Relaxed structures: bilayer FeTe

The layers stand free in vacuum.

One layer alone (2 Fe and 2 Te atoms), relaxed in r2SCAN+rVV10:
4
Lattice="3.5766 0 0 0 3.5766 0 0 0 25.92" pbc="T T F"
Te 0 1.788 14.539
Fe 0 0 16.465
Fe 1.788 1.788 16.465
Te 1.788 0 18.391
